Relaxed surfaces of La3Ni3Sn4 (I-43d)

Miller indices refer to the conventional cell with roughly a = 9.9 Å. A slab's termination, or an adsorbate's site, needn't be the most stable one. Unless it was free, the lattice is the bulk crystal's, which may come from another functional.

A (110) slab with C added as an adsorbate (1 C, 12 La, 12 Ni and 16 Sn atoms), relaxed in r2SCAN with the first 21 atoms held:
41
Lattice="8.4811 0 0 -2.827 7.996 0 0 0 29.4895" pbc="T T F"
Sn 4.999 3.478 7.07
La 1.927 4.64 7.411
Sn 0.871 1.633 7.749
Ni -0.971 3.375 7.694
Ni 3.327 1.892 8.224
La -2.093 6.223 8.346
Sn 1.03 7.407 8.807
La 6.354 1.436 9.309
Ni 3.566 6.427 9.392
Sn 4.001 3.949 9.899
Sn -0.076 3.961 10.049
Ni -0.683 6.413 10.766
La 2.255 1.412 10.931
Sn 5.338 7.368 11.161
La 2.198 6.022 11.691
Ni -0.567 1.973 11.762
Ni 3.678 3.427 12.515
Sn 5.318 1.347 12.582
La 6.465 4.446 12.615
Sn 1.127 3.144 13.488
Sn -0.286 7.142 13.501
La 7.913 0.446 14.392
Ni 2.226 7.431 14.391
Sn 3.941 5.338 14.465
La 3.602 2.035 15.343
Ni -1.956 5.951 15.26
Sn 6.91 3.38 15.756
La 0.902 5.388 15.974
Ni 0.866 2.364 16.237
Sn 2.723 7.79 16.973
Sn -1.467 7.862 16.992
Ni 5.535 2.19 17.471
La 4.948 5.257 17.78
Sn 2.195 3.54 18.35
C 4.237 2.849 18.456
La -0.613 2.102 18.735
Ni 1.944 6.039 18.703
Sn -0.483 5.748 19.173
Ni -2.422 7.361 19.342
La 3.515 0.826 19.577
Sn 3.621 7.413 19.988

A (110) slab with C added as an adsorbate (1 C, 12 La, 12 Ni and 16 Sn atoms), relaxed in r2SCAN with the first 21 atoms held:
41
Lattice="8.4811 0 0 -2.827 7.996 0 0 0 29.4895" pbc="T T F"
Sn 4.999 3.478 7.07
La 1.927 4.64 7.411
Sn 0.871 1.633 7.749
Ni -0.971 3.375 7.694
Ni 3.327 1.892 8.224
La -2.093 6.223 8.346
Sn 1.03 7.407 8.807
La 6.354 1.436 9.309
Ni 3.566 6.427 9.392
Sn 4.001 3.949 9.899
Sn -0.076 3.961 10.049
Ni -0.683 6.413 10.766
La 2.255 1.412 10.931
Sn 5.338 7.368 11.161
La 2.198 6.022 11.691
Ni -0.567 1.973 11.762
Ni 3.678 3.427 12.515
Sn 5.318 1.347 12.582
La 6.465 4.446 12.615
Sn 1.127 3.144 13.488
Sn -0.286 7.142 13.501
La 7.899 0.456 14.383
Sn 3.909 5.366 14.4
Ni 2.241 7.418 14.445
La 3.608 2.009 15.248
Ni -2.004 5.969 15.227
Sn 6.724 3.336 15.892
La 0.8 5.382 16.034
Ni 0.734 2.464 16.138
Sn 1.395 0.036 16.972
Sn 2.51 7.884 17.127
Ni 5.013 2.54 17.75
La 5.04 5.457 17.699
Sn 2.529 3.413 18.042
La -0.525 2.275 18.78
Ni 1.968 5.862 18.759
C 5.627 1.319 18.956
Sn -0.468 5.682 19.303
Ni -2.295 7.443 19.321
La 3.384 0.715 19.754
Sn 3.637 7.449 19.953

A (110) slab with C added as an adsorbate (1 C, 12 La, 12 Ni and 16 Sn atoms), relaxed in r2SCAN with the first 21 atoms held:
41
Lattice="8.4811 0 0 -2.827 7.996 0 0 0 29.4895" pbc="T T F"
Sn 4.999 3.478 7.07
La 1.927 4.64 7.411
Sn 0.871 1.633 7.749
Ni -0.971 3.375 7.694
Ni 3.327 1.892 8.224
La -2.093 6.223 8.346
Sn 1.03 7.407 8.807
La 6.354 1.436 9.309
Ni 3.566 6.427 9.392
Sn 4.001 3.949 9.899
Sn -0.076 3.961 10.049
Ni -0.683 6.413 10.766
La 2.255 1.412 10.931
Sn 5.338 7.368 11.161
La 2.198 6.022 11.691
Ni -0.567 1.973 11.762
Ni 3.678 3.427 12.515
Sn 5.318 1.347 12.582
La 6.465 4.446 12.615
Sn 1.127 3.144 13.488
Sn -0.286 7.142 13.501
Sn 3.917 5.425 14.331
La 7.874 0.513 14.399
Ni 2.29 7.504 14.562
Ni -2.005 5.929 15.109
La 3.66 2.137 15.281
Sn 6.88 3.393 16.038
Ni 0.851 2.399 16.117
La 0.941 5.445 16.104
Sn -1.371 7.934 16.856
Sn 5.382 0.172 17.146
La 4.817 5.592 17.526
Ni 5.115 2.605 17.989
Sn 2.575 3.361 18.267
C 6.529 3.838 18.289
Ni 1.774 5.844 18.77
La -0.369 2.074 18.866
Sn -0.773 5.46 19.247
Ni -2.458 7.368 19.212
La 3.248 0.459 19.59
Sn 3.497 7.438 19.911

A (110) slab with O added as an adsorbate (12 La, 12 Ni, 1 O and 16 Sn atoms), relaxed in r2SCAN with the first 21 atoms held:
41
Lattice="8.4811 0 0 -2.827 7.996 0 0 0 29.4895" pbc="T T F"
Sn 4.999 3.478 7.07
La 1.927 4.64 7.411
Sn 0.871 1.633 7.749
Ni -0.971 3.375 7.694
Ni 3.327 1.892 8.224
La -2.093 6.223 8.346
Sn 1.03 7.407 8.807
La 6.354 1.436 9.309
Ni 3.566 6.427 9.392
Sn 4.001 3.949 9.899
Sn -0.076 3.961 10.049
Ni -0.683 6.413 10.766
La 2.255 1.412 10.931
Sn 5.338 7.368 11.161
La 2.198 6.022 11.691
Ni -0.567 1.973 11.762
Ni 3.678 3.427 12.515
Sn 5.318 1.347 12.582
La 6.465 4.446 12.615
Sn 1.127 3.144 13.488
Sn -0.286 7.142 13.501
La 7.888 0.448 14.361
Sn 3.925 5.323 14.543
Ni 2.274 7.395 14.498
La 3.615 1.916 15.239
Ni -1.984 6.026 15.291
Sn 6.744 3.371 15.799
La 0.775 5.455 16.019
Ni 0.757 2.483 16.152
Sn 1.21 0.037 17.007
Sn 2.606 7.938 17.204
Ni 5.011 2.45 17.54
Sn 2.523 3.496 17.872
La 5.279 5.219 18.193
La -0.626 2.344 18.783
Ni 2.298 5.921 18.772
Sn -0.02 6.555 19.243
O 5.798 3.201 19.432
Ni -2.23 7.636 19.428
La 4.22 1.67 19.971
Sn 3.832 7.486 20.06

A (110) slab with O added as an adsorbate (12 La, 12 Ni, 1 O and 16 Sn atoms), relaxed in r2SCAN with the first 21 atoms held:
41
Lattice="8.4811 0 0 -2.827 7.996 0 0 0 29.4895" pbc="T T F"
Sn 4.999 3.478 7.07
La 1.927 4.64 7.411
Sn 0.871 1.633 7.749
Ni -0.971 3.375 7.694
Ni 3.327 1.892 8.224
La -2.093 6.223 8.346
Sn 1.03 7.407 8.807
La 6.354 1.436 9.309
Ni 3.566 6.427 9.392
Sn 4.001 3.949 9.899
Sn -0.076 3.961 10.049
Ni -0.683 6.413 10.766
La 2.255 1.412 10.931
Sn 5.338 7.368 11.161
La 2.198 6.022 11.691
Ni -0.567 1.973 11.762
Ni 3.678 3.427 12.515
Sn 5.318 1.347 12.582
La 6.465 4.446 12.615
Sn 1.127 3.144 13.488
Sn -0.286 7.142 13.501
La 7.901 0.451 14.365
Sn 3.916 5.369 14.39
Ni 2.287 7.444 14.531
Ni -1.984 5.942 15.233
La 3.643 2.016 15.255
Sn 6.853 3.319 15.957
La 0.841 5.453 16.028
Ni 0.816 2.392 16.261
Sn -1.541 7.947 16.965
Sn 5.468 0.015 17.128
Ni 4.935 2.472 17.576
La 4.999 5.438 17.611
Sn 2.527 3.534 17.944
Ni 1.914 5.907 18.73
La -0.425 2.294 18.963
Sn -0.561 5.796 19.161
Ni -2.331 7.565 19.48
La 3.236 0.862 19.713
Sn 3.633 7.399 19.842
O 1.147 1.264 20.192

A (110) slab with O added as an adsorbate (12 La, 12 Ni, 1 O and 16 Sn atoms), relaxed in r2SCAN with the first 21 atoms held:
41
Lattice="8.4811 0 0 -2.827 7.996 0 0 0 29.4895" pbc="T T F"
Sn 4.999 3.478 7.07
La 1.927 4.64 7.411
Sn 0.871 1.633 7.749
Ni -0.971 3.375 7.694
Ni 3.327 1.892 8.224
La -2.093 6.223 8.346
Sn 1.03 7.407 8.807
La 6.354 1.436 9.309
Ni 3.566 6.427 9.392
Sn 4.001 3.949 9.899
Sn -0.076 3.961 10.049
Ni -0.683 6.413 10.766
La 2.255 1.412 10.931
Sn 5.338 7.368 11.161
La 2.198 6.022 11.691
Ni -0.567 1.973 11.762
Ni 3.678 3.427 12.515
Sn 5.318 1.347 12.582
La 6.465 4.446 12.615
Sn 1.127 3.144 13.488
Sn -0.286 7.142 13.501
La 7.883 0.461 14.368
Sn 3.909 5.355 14.423
Ni 2.267 7.453 14.5
Ni -1.968 5.963 15.224
La 3.623 2.03 15.272
Sn 6.778 3.334 15.948
La 0.828 5.412 16.045
Ni 0.791 2.463 16.195
Sn -1.458 7.965 16.904
Sn 2.549 7.986 17.11
Ni 4.873 2.446 17.629
La 4.976 5.474 17.666
Sn 2.485 3.506 18.043
Ni 1.924 5.93 18.721
La -0.423 2.206 18.852
Sn -0.509 5.69 19.24
Ni -2.449 7.31 19.224
La 3.258 0.786 19.685
O 1.671 2.333 19.718
Sn 3.559 7.494 19.908

A (110) slab (12 La, 12 Ni and 16 Sn atoms), relaxed in r2SCAN with the first 21 atoms held:
40
Lattice="8.4811 0 0 -2.827 7.996 0 0 0 29.4895" pbc="T T F"
Sn 4.999 3.478 7.07
La 1.927 4.64 7.411
Sn 0.871 1.633 7.749
Ni -0.971 3.375 7.694
Ni 3.327 1.892 8.224
La -2.093 6.223 8.346
Sn 1.03 7.407 8.807
La 6.354 1.436 9.309
Ni 3.566 6.427 9.392
Sn 4.001 3.949 9.899
Sn -0.076 3.961 10.049
Ni -0.683 6.413 10.766
La 2.255 1.412 10.931
Sn 5.338 7.368 11.161
La 2.198 6.022 11.691
Ni -0.567 1.973 11.762
Ni 3.678 3.427 12.515
Sn 5.318 1.347 12.582
La 6.465 4.446 12.615
Sn 1.127 3.144 13.488
Sn -0.286 7.142 13.501
La 7.881 0.443 14.37
Sn 3.896 5.334 14.414
Ni 2.264 7.42 14.482
Ni -1.974 5.979 15.229
La 3.602 2.017 15.298
Sn 6.741 3.358 15.824
La 0.823 5.403 16.061
Ni 0.728 2.412 16.221
Sn -1.515 7.958 16.951
Sn 2.589 7.939 17.087
Ni 4.97 2.418 17.604
La 4.929 5.42 17.673
Sn 2.428 3.404 18.187
La -0.694 2.223 18.649
Ni 1.919 5.891 18.766
Sn -0.536 5.636 19.247
Ni -2.38 7.361 19.309
La 3.353 0.651 19.578
Sn 3.593 7.472 19.918

A (110) slab (12 La, 12 Ni and 16 Sn atoms), relaxed in r2SCAN with the first 15 atoms held:
40
Lattice="8.4811 0 0 -2.827 7.996 0 0 0 28.6239" pbc="T T F"
La 2.12 1.499 12.148
Ni -0.707 6.497 12.148
Sn 5.238 7.408 12.302
Ni -0.707 1.999 13.014
La 2.12 5.997 13.014
Sn 5.238 1.411 13.726
Ni 3.534 3.498 13.879
La 6.361 4.498 13.879
Sn 0.997 3.176 14.745
Sn -0.416 7.174 14.745
La 7.774 0.5 15.61
Ni 2.12 7.496 15.61
Sn 3.824 5.409 15.764
La 3.534 1.999 16.476
Ni -2.12 5.997 16.476
Sn 6.268 2.871 7.734
Sn 7.506 0.159 8.188
Sn 1.945 1.121 8.678
La 2.175 4.445 8.683
Ni 4.035 2.574 9.183
Ni -0.09 2.673 9.181
La 6.414 5.785 9.481
Sn 0.909 7.169 10.097
Ni 3.628 6.658 10.222
La 6.086 1.591 10.741
Sn -0.032 3.975 11.341
Sn 4.052 4.171 11.26
La 0.815 5.377 17.236
Sn 6.56 3.593 17.321
Ni 0.561 2.409 17.437
Sn -1.74 7.919 18.198
Sn 2.693 7.949 18.167
Ni 4.787 2.353 18.916
Ni -1.189 5.588 19.084
La 4.706 5.447 19.308
Sn 2.263 3.167 19.426
Ni 2.066 6.029 19.748
La 7.54 2.048 19.83
La 3.351 0.123 20.527
Sn 0.339 4.798 21.109

A (211) slab (18 La, 18 Ni and 24 Sn atoms), relaxed in r2SCAN with the first 20 atoms held:
60
Lattice="8.4811 0 0 0 13.8495 0 0 0 26.7232" pbc="T T F"
Sn 2.411 7.944 11.818
Sn 6.651 12.83 11.818
La 7.774 9.522 11.907
La 3.534 11.253 11.907
La 4.947 1.731 12.406
La 0.707 5.194 12.406
Ni 4.947 8.656 12.406
Ni 0.707 12.118 12.406
Ni 2.12 2.597 12.906
Ni 6.361 4.328 12.906
Sn 2.411 0 13.583
Sn 6.651 6.925 13.583
Sn 8.065 2.443 13.817
Sn 3.824 4.482 13.817
Ni 0.707 7.79 13.906
Ni 4.947 12.984 13.906
Sn 1.248 10.387 14.405
Sn 5.489 10.387 14.405
La 3.534 7.79 14.905
La 7.774 12.984 14.905
La 4.753 2.476 7.897
La 0.513 4.449 7.897
Sn 7.914 1.426 7.951
Sn 3.674 5.498 7.951
La 2.269 8.613 8.559
La 6.509 12.162 8.559
Ni 1.946 1.645 8.692
Ni 6.186 5.279 8.692
Ni 7.827 9.604 9.198
Ni 3.586 11.17 9.198
Sn 7.92 7.078 9.317
Sn 3.679 13.697 9.317
Ni 6.158 0.693 9.816
Ni 1.917 6.232 9.816
Sn 5.303 9.371 9.814
Sn 1.062 11.403 9.814
Sn 6.843 3.357 10.295
Sn 2.602 3.568 10.295
La 0.733 0.863 10.933
La 4.973 6.062 10.933
Sn 5.316 1.157 15.731
Sn 1.075 5.768 15.731
La 2.164 2.492 15.78
La 6.405 4.433 15.78
La 7.719 8.533 16.295
La 3.479 12.242 16.295
Ni 7.734 1.811 16.709
Ni 3.493 5.114 16.709
Ni 4.648 9.369 17.104
Ni 0.408 11.405 17.104
Sn 2.133 9.57 17.518
Sn 6.374 11.204 17.518
Sn 1.026 0.001 17.664
Ni 3.475 0.933 17.691
Ni 7.716 5.992 17.691
Sn 5.266 6.924 17.664
Sn 4.377 3.252 18.223
Sn 0.136 3.673 18.223
La 6.387 0.602 18.647
La 2.147 6.323 18.647

A (100) slab (18 La, 18 Ni and 24 Sn atoms), relaxed in r2SCAN with the first 24 atoms held:
60
Lattice="9.7931 0 0 0 9.7931 0 0 0 30.3297" pbc="T T F"
La 3.672 0 12.717
Ni 8.569 0 12.717
Ni 1.224 4.897 12.717
La 6.121 4.897 12.717
Sn 6.624 1.728 13.437
Sn 3.169 3.169 13.437
La 0 2.448 13.941
Ni 4.897 7.345 13.941
Sn 9.072 5.617 14.444
Sn 0.721 9.072 14.444
Ni 2.448 1.224 15.165
Ni 7.345 3.672 15.165
La 2.448 6.121 15.165
La 7.345 8.569 15.165
Sn 5.617 5.617 15.885
Sn 4.176 9.072 15.885
La 4.897 2.448 16.389
Ni 0 7.345 16.389
Sn 8.065 1.728 16.892
Sn 1.728 3.169 16.892
La 1.224 0 17.613
Ni 6.121 0 17.613
Ni 3.672 4.897 17.613
La 8.569 4.897 17.613
La 1.192 0.322 8.135
Sn 1.106 6.747 8.486
Sn 8.332 8.254 8.466
La 4.42 7.223 8.884
Sn 4.173 0.724 9.494
Sn 5.696 4.3 9.53
Ni 6.142 8.856 9.622
Sn 8.775 4.71 9.802
Ni 0.132 2.551 9.909
Ni 7.095 6.573 9.989
Ni 2.214 8.512 10.137
La 7.426 1.411 10.202
La 2.407 3.74 10.234
Sn 0.78 0.597 11.249
Ni 4.943 2.523 11.407
La 9.722 7.321 11.682
Sn 3.141 6.613 11.952
Sn 6.55 8.143 12.025
Sn 8.14 8.143 18.305
Sn 1.755 6.613 18.377
La 4.968 7.321 18.648
Ni 9.746 2.523 18.922
Sn 4.117 0.597 19.08
La 7.264 1.411 20.128
La 2.49 3.74 20.096
Ni 2.683 8.512 20.193
Ni 7.594 6.573 20.341
Ni 4.764 2.551 20.42
Sn 5.915 4.71 20.528
Ni 8.547 8.856 20.707
Sn 0.724 0.724 20.836
Sn 8.993 4.3 20.8
La 0.476 7.223 21.445
Sn 3.791 6.747 21.844
Sn 6.357 8.254 21.864
La 3.705 0.322 22.195

A (310) slab (24 La, 24 Ni and 32 Sn atoms), relaxed in r2SCAN with the first 32 atoms held:
80
Lattice="9.7931 0 0 -4.8966 15.4843 0 0 0 27.709" pbc="T T F"
Sn 0.721 2.185 12.147
La -2.448 8.129 12.078
La 0 12 12.078
Sn 4.176 7.286 12.328
Sn 1.728 15.028 12.328
La 1.224 5.419 12.465
Ni 6.121 5.419 12.465
Sn 4.176 3.553 12.603
Sn -3.169 11.295 12.603
Sn 0.721 8.654 12.784
La 7.345 2.71 12.852
La 4.897 14.323 12.852
Ni 4.897 1.161 13.627
Ni 2.448 12.775 13.627
Sn -1.728 14.573 13.695
Ni -1.224 10.065 14.014
La 3.672 10.065 14.014
Sn -1.728 5.557 14.332
Ni 0 3.484 14.401
Ni 2.448 7.355 14.401
La 2.448 1.936 15.175
La 4.897 5.807 15.175
Sn 0.721 11.476 15.244
Sn 9.072 1.093 15.425
Sn 6.624 8.835 15.425
Ni -3.672 14.71 15.562
La 1.224 14.71 15.562
Sn 1.728 5.101 15.699
Sn 4.176 12.843 15.699
Sn 5.617 2.46 15.881
La 0 8.129 15.949
La -2.448 12 15.949
La -1.265 6.813 8.016
Sn 2.712 1.769 8.122
Ni 3.862 6.916 8.284
Ni 4.759 0.432 8.508
Ni 7.47 4.165 8.705
La -0.073 2.955 8.952
Sn 1.789 5.698 9.114
Sn 5.791 8.342 9.084
Sn 6.652 1.856 9.156
La 2.595 14.202 9.209
Sn -0.657 13.577 9.253
Sn -0.696 9.634 9.541
La -3.448 11.625 9.479
La 4.92 4.855 9.617
Ni 0.942 11.601 9.624
La 2.544 8.849 9.73
Sn -4.003 15.244 9.767
Ni 0.029 7.265 10.388
Ni 2.368 3.413 10.462
Ni 8.424 0.783 10.779
Sn 8.073 5.335 10.803
La 3.846 0.801 11.023
Ni 4.936 9.679 11.183
Sn 3.203 11.703 11.179
Ni -2.49 13.601 11.232
Ni 7.306 6.509 16.85
Sn 3.215 8.361 16.883
La -1.165 3.82 16.956
Ni 4.975 10.542 16.973
Ni 3.529 3.753 17.188
Ni 7.24 1.028 17.478
Ni 2.172 0.276 17.589
Ni 0.238 12.342 17.585
Sn 5.728 4.791 18.264
La 2.617 11.197 18.284
La 4.81 15.008 18.366
Ni 0.957 8.473 18.462
Sn 1.689 2.565 18.594
La 6.25 8.26 18.567
Sn -0.604 6.442 18.738
Sn -0.79 10.359 18.739
Sn -1.489 13.875 18.724
La 2.56 5.759 18.839
Sn 1.611 14.268 18.843
La 4.725 1.563 18.97
Sn -3.567 11.506 19.112
Ni -0.146 4.021 19.389
Sn 7.55 2.696 19.798

A (321) slab (24 La, 24 Ni and 32 Sn atoms), relaxed in r2SCAN with the first 34 atoms held:
80
Lattice="8.4811 0 0 -2.827 21.1555 0 0 0 25.6291" pbc="T T F"
Sn 5.238 20.001 11.034
Ni 4.947 14.544 11.092
La 3.534 17.189 11.092
Sn 5.238 11.866 11.266
La 4.947 0.378 11.419
La 6.361 5.667 11.419
Sn -0.165 8.311 11.419
Sn 4.075 8.311 11.419
Ni -0.707 10.956 11.419
Ni 0.707 16.244 11.419
La 0.707 2.078 11.746
Ni -0.707 20.589 11.746
Sn 3.824 3.644 11.957
Sn 2.411 14.221 11.957
Sn -1.83 16.223 12.342
Ni 6.361 2.833 12.4
La 2.12 10.767 12.4
Sn 0.997 18.666 12.574
La 2.12 6.233 13.055
Ni 3.534 19.456 13.055
Ni -0.707 6.989 13.709
La 6.361 9.633 13.709
Sn -0.416 12.445 13.651
Sn -0.416 4.311 13.883
Sn 2.662 0.756 14.036
Sn 6.902 0.756 14.036
Ni 2.12 3.4 14.036
Ni 3.534 8.689 14.036
La 4.947 13.978 14.036
La -2.12 19.267 14.036
Ni 2.12 13.033 14.363
La 0.707 15.678 14.363
Sn 5.238 6.666 14.574
Sn 3.824 17.244 14.574
La 8.026 0.179 8.001
Ni 1.197 13.57 8.297
La 3.726 3.729 8.634
Sn 2.75 19.372 8.586
Ni 5.058 0.698 8.722
Sn 5.001 6.955 8.714
Sn 0.974 16.01 8.79
La 1.912 8.033 8.878
La 3.564 13.455 8.912
Ni 5.063 18.453 8.995
Ni 0.686 2.578 9.063
Sn 1.151 11.152 9.115
La 6.476 9.782 9.156
Sn 6.075 16.085 9.194
Sn 2.527 0.823 9.282
Ni 7.538 6.907 9.362
Sn 0.856 5.068 9.528
Sn 6.662 2.578 9.677
La -0.454 18.714 9.691
Ni 3.624 10.399 9.936
Ni 3.293 5.74 10.36
La -0.558 13.667 10.524
La 4.934 3.3 14.883
Sn 1.05 8.641 15.018
Sn 3.685 11.04 15.202
Ni 6.177 16.516 15.423
La 2.004 19.821 15.58
Ni 6.606 12.214 15.726
Ni -0.82 9.788 16.241
La 0.38 2.23 16.268
Ni 1.98 16.875 16.399
Sn 2.329 4.773 16.496
Ni -1.059 20.472 16.452
La -0.712 6.435 16.595
Sn 2.951 14.511 16.595
Sn -0.416 17.928 16.554
Ni 4.739 5.461 16.734
La 0.589 11.869 16.684
Ni 6.002 1.326 16.813
La 3.635 7.976 16.911
Sn 4.89 20.517 16.958
Sn 3.411 1.248 17.051
Sn 6.057 14.23 17.176
Sn 5.569 10.71 17.443
La 4.862 17.136 17.573
Sn 6.177 3.676 17.827

A (111) slab (24 La, 24 Ni and 32 Sn atoms), relaxed in r2SCAN with the first 33 atoms held:
80
Lattice="13.8495 0 0 6.9248 11.9941 0 0 0 26.076" pbc="T T F"
Sn 12.83 3.41 10.938
Sn 18.331 9.407 10.938
Sn 10.387 11.172 10.938
Sn 13.85 7.996 11.188
La 11.253 0.5 12.061
La 1.731 1.999 12.061
Ni 8.656 1.999 12.061
Ni 4.328 3.498 12.061
Ni 7.79 6.497 12.061
La 7.79 9.495 12.061
Sn 16.293 5.409 12.351
Sn 10.387 7.174 12.351
Sn 14.869 11.406 12.351
Sn 6.925 3.998 12.602
Ni 12.984 2.499 13.474
La 12.984 5.497 13.474
La 16.446 8.496 13.474
La 12.118 9.995 13.474
Ni 19.043 9.995 13.474
Ni 9.522 11.494 13.474
Sn 4.482 1.411 13.765
Sn 10.387 3.176 13.765
Sn 5.906 7.408 13.765
Sn 0 0 14.016
La 7.79 1.499 14.888
La 4.328 4.498 14.888
La 8.656 5.997 14.888
Ni 15.581 5.997 14.888
Ni 11.253 7.496 14.888
Ni 14.715 10.495 14.888
Sn 14.869 3.41 15.178
Sn 9.368 9.407 15.178
Sn 17.312 11.172 15.178
Sn 6.925 3.998 7.944
La 2.592 0.324 7.975
La 12.273 2.083 7.975
La 5.909 9.587 7.975
Ni 5.365 1.95 8.171
Ni 9.478 3.672 8.171
Ni 5.931 6.372 8.171
Sn 11.583 5.198 8.281
Sn 17.406 7.433 8.281
Sn 12.559 11.358 8.281
Ni 14.804 2.359 9.335
La 14.813 5.447 9.28
La 11.161 8.436 9.28
Ni 8.49 9.988 9.335
La 15.575 10.105 9.28
Ni 18.255 11.641 9.335
Sn 9.41 1.465 9.48
Sn 3.489 3.112 9.48
Sn 7.875 7.417 9.48
Sn 0 0 9.82
La 6.125 1.538 10.657
La 9.455 4.536 10.657
La 5.194 5.921 10.657
Ni 12.169 6.108 10.652
Ni 16.325 7.485 10.652
Ni 13.055 10.396 10.652
Sn 13.85 7.996 15.515
La 2.789 0.54 16.373
La 11.987 2.146 16.373
La 5.998 9.309 16.373
Ni 5.176 2.123 16.503
Ni 9.423 3.421 16.503
Ni 6.175 6.45 16.503
Sn 6.925 3.998 17.027
Sn 10.956 5.561 17.114
Sn 17.405 6.707 17.114
Sn 13.188 11.72 17.114
Ni 14.923 2.356 17.499
Ni 8.428 9.887 17.499
Ni 18.198 11.746 17.499
La 14.451 5.488 17.575
La 11.377 8.729 17.575
La 15.72 9.771 17.575
Sn 9.132 1.131 17.835
Sn 3.338 3.52 17.835
Sn 8.304 7.343 17.835
Sn 0 0 17.953

A (411) slab (30 La, 30 Ni and 40 Sn atoms), relaxed in r2SCAN with the first 33 atoms held:
100
Lattice="13.8495 0 0 -6.9248 14.6897 0 0 0 27.1813" pbc="T T F"
La 9.522 4.897 11.673
Ni 7.79 12.241 11.673
Sn 0 10.514 11.827
Ni 4.328 6.529 12.25
Sn -3.462 11.856 12.302
La -0.866 13.874 12.25
Sn 7.944 1.872 12.437
Sn 4.482 9.217 12.437
Ni -1.731 3.672 12.539
La 5.194 3.672 12.539
La 11.253 0.816 12.827
Ni -0.866 8.161 12.827
Sn 6.925 6.433 12.981
Ni 2.597 2.448 13.404
La 7.79 9.793 13.404
Sn -3.462 7.776 13.456
Sn 2.443 5.137 13.591
Sn 5.906 12.482 13.591
La -5.194 14.282 13.693
Ni 1.731 14.282 13.693
Ni 7.79 4.08 13.982
La 2.597 11.425 13.982
Sn 0 2.353 14.135
Sn 10.387 3.695 14.61
La -0.866 5.713 14.559
Ni -2.597 13.057 14.559
Sn 4.482 1.056 14.745
Sn 1.019 8.401 14.745
La -1.731 10.201 14.847
Ni 5.194 10.201 14.847
Ni 12.984 0 15.136
La 4.328 7.345 15.136
Sn 0 12.962 15.289
Sn -0.013 2.043 8.081
La 4.14 2.503 8.21
La -1.392 5.189 8.206
Sn 7.454 4.404 8.339
Sn 0.523 8.342 8.343
Ni 5.804 9.631 8.789
Ni 9.911 4.092 8.903
Sn 9.372 6.658 8.896
Sn 3.277 9.315 8.897
La 0.78 11.587 8.907
Sn -1.219 14.291 8.983
La 8.588 1.371 9.258
La -4.324 13.066 9.423
Ni 1.803 1.098 9.485
Ni 0.744 6.095 9.477
Ni 5.328 4.131 9.618
Sn 3.279 5.538 9.897
La 6.129 7.283 9.891
Sn 11.626 2.632 10.096
Sn 8.023 10.018 10.054
Ni 11.221 0.054 10.246
La 5.142 11.735 10.267
Ni 6.137 1.942 10.388
La -2.59 8.994 10.439
Ni -1.63 12.014 10.425
Sn 6.809 14.563 10.577
Ni 2.52 10.612 11.038
Sn 3.642 1.151 11.157
La 0.987 3.302 11.159
Sn 2.403 13.332 11.249
Ni 8.719 7.729 11.332
Sn -1.101 5.99 11.353
La 1.67 7.731 11.594
Sn -4.538 11.633 15.618
Sn 3.518 14.315 15.568
Sn 5.905 4.39 15.766
La 8.625 6.299 15.841
La 7.773 1.57 15.885
Ni 9.503 9.055 15.874
La 2.594 3.143 16.146
Ni 1.792 6.083 16.158
Sn 6.793 8.986 16.602
Ni 0.564 10.584 16.622
Ni 2.289 12.422 16.726
Ni 5.169 2.266 16.937
Sn 3.059 9.974 16.882
La 5.767 12.214 16.931
Sn 0.841 0.279 17.109
La 12.037 2.049 17.123
Ni -2.3 5.221 17.108
Ni 5.976 6.565 17.233
Sn -2.577 7.709 17.181
La -2.961 13.89 17.452
Sn 0.108 4.558 17.595
Ni -5.457 12.631 17.676
La 0.729 7.808 17.945
Sn 9.58 3.945 17.953
Sn 3.648 5.765 17.992
Ni 1.357 2.425 18.317
Sn -1.472 10.228 18.26
Sn 3.251 14.409 18.43
Ni 8.61 1.723 18.498
La -4.686 10.038 18.461
La 0.596 12.613 18.642
La 6.445 4.393 18.932
Sn 6.243 1.018 18.985
Sn 3.717 2.675 19.252
